Relaxed crystal structures

CsCu2IBr2 (P21/m), relaxed in r2SCAN+rVV10:
{"group": "P2_1/m", "cell": {"a": 7.762, "b": 5.923, "c": 8.185, "beta": 108.51}, "sites": [["Cs", "2e", 0.1491, 0.25, 0.3324], ["Cu", "4f", 0.3872, 0.5285, 0.8501], ["I", "2e", 0.6679, 0.25, 0.8928], ["Br", "2e", 0.1304, 0.25, 0.776], ["Br", "2e", 0.6429, 0.25, 0.4098]]}

CsIO4 (I41/a), relaxed in r2SCAN+rVV10:
{"group": "I4_1/a", "origin": 2, "cell": {"a": 6.152, "c": 13.17}, "sites": [["Cs", "4b", 0, 0.25, 0.625], ["I", "4a", 0, 0.25, 0.125], ["O", "16f", 0.1227, 0.0467, 0.2016]]}

CsSnIO6 (P312), relaxed in r2SCAN+rVV10:
{"group": "P312", "cell": {"a": 5.297, "c": 6.699}, "sites": [["Cs", "1a", 0, 0, 0], ["Sn", "1d", "1/3", "2/3", 0.5], ["I", "1f", "2/3", "1/3", 0.5], ["O", "6l", 0.3949, 0.0252, 0.3364]]}

Cs2YIO6 (Fm-3m), relaxed in r2SCAN+rVV10:
{"group": "Fm-3m", "cell": {"a": 8.473}, "sites": [["Cs", "8c", 0.25, 0.25, 0.25], ["Y", "4b", 0.5, 0.5, 0.5], ["I", "4a", 0, 0, 0], ["O", "24e", 0.225, 0, 0]]}

Cs2InIO6 (Fm-3m), relaxed in r2SCAN+rVV10:
{"group": "Fm-3m", "cell": {"a": 8.365}, "sites": [["Cs", "8c", 0.25, 0.25, 0.25], ["In", "4b", 0.5, 0.5, 0.5], ["I", "4a", 0, 0, 0], ["O", "24e", 0.2293, 0, 0]]}

Cs2ScIO6 (Fm-3m), relaxed in r2SCAN+rVV10:
{"group": "Fm-3m", "cell": {"a": 8.295}, "sites": [["Cs", "8c", 0.25, 0.25, 0.25], ["Sc", "4b", 0.5, 0.5, 0.5], ["I", "4a", 0, 0, 0], ["O", "24e", 0.2314, 0, 0]]}

Cs3OI (Pm-3m), relaxed in r2SCAN+rVV10:
{"group": "Pm-3m", "cell": {"a": 5.797}, "sites": [["Cs", "3d", 0.5, 0, 0], ["O", "1a", 0, 0, 0], ["I", "1b", 0.5, 0.5, 0.5]]}

CsPbIO6 (P312), relaxed in r2SCAN+rVV10:
{"group": "P312", "cell": {"a": 5.459, "c": 6.624}, "sites": [["Cs", "1a", 0, 0, 0], ["Pb", "1d", "1/3", "2/3", 0.5], ["I", "1f", "2/3", "1/3", 0.5], ["O", "6l", 0.3999, 0.0385, 0.3322]]}

Cs2BiIO6 (Fm-3m), relaxed in r2SCAN+rVV10:
{"group": "Fm-3m", "cell": {"a": 8.592}, "sites": [["Cs", "8c", 0.25, 0.25, 0.25], ["Bi", "4b", 0.5, 0.5, 0.5], ["I", "4a", 0, 0, 0], ["O", "24e", 0.2224, 0, 0]]}

Cs2LaIO6 (Fm-3m), relaxed in r2SCAN+rVV10:
{"group": "Fm-3m", "cell": {"a": 8.68}, "sites": [["Cs", "8c", 0.25, 0.25, 0.25], ["La", "4b", 0.5, 0.5, 0.5], ["I", "4a", 0, 0, 0], ["O", "24e", 0.2191, 0, 0]]}
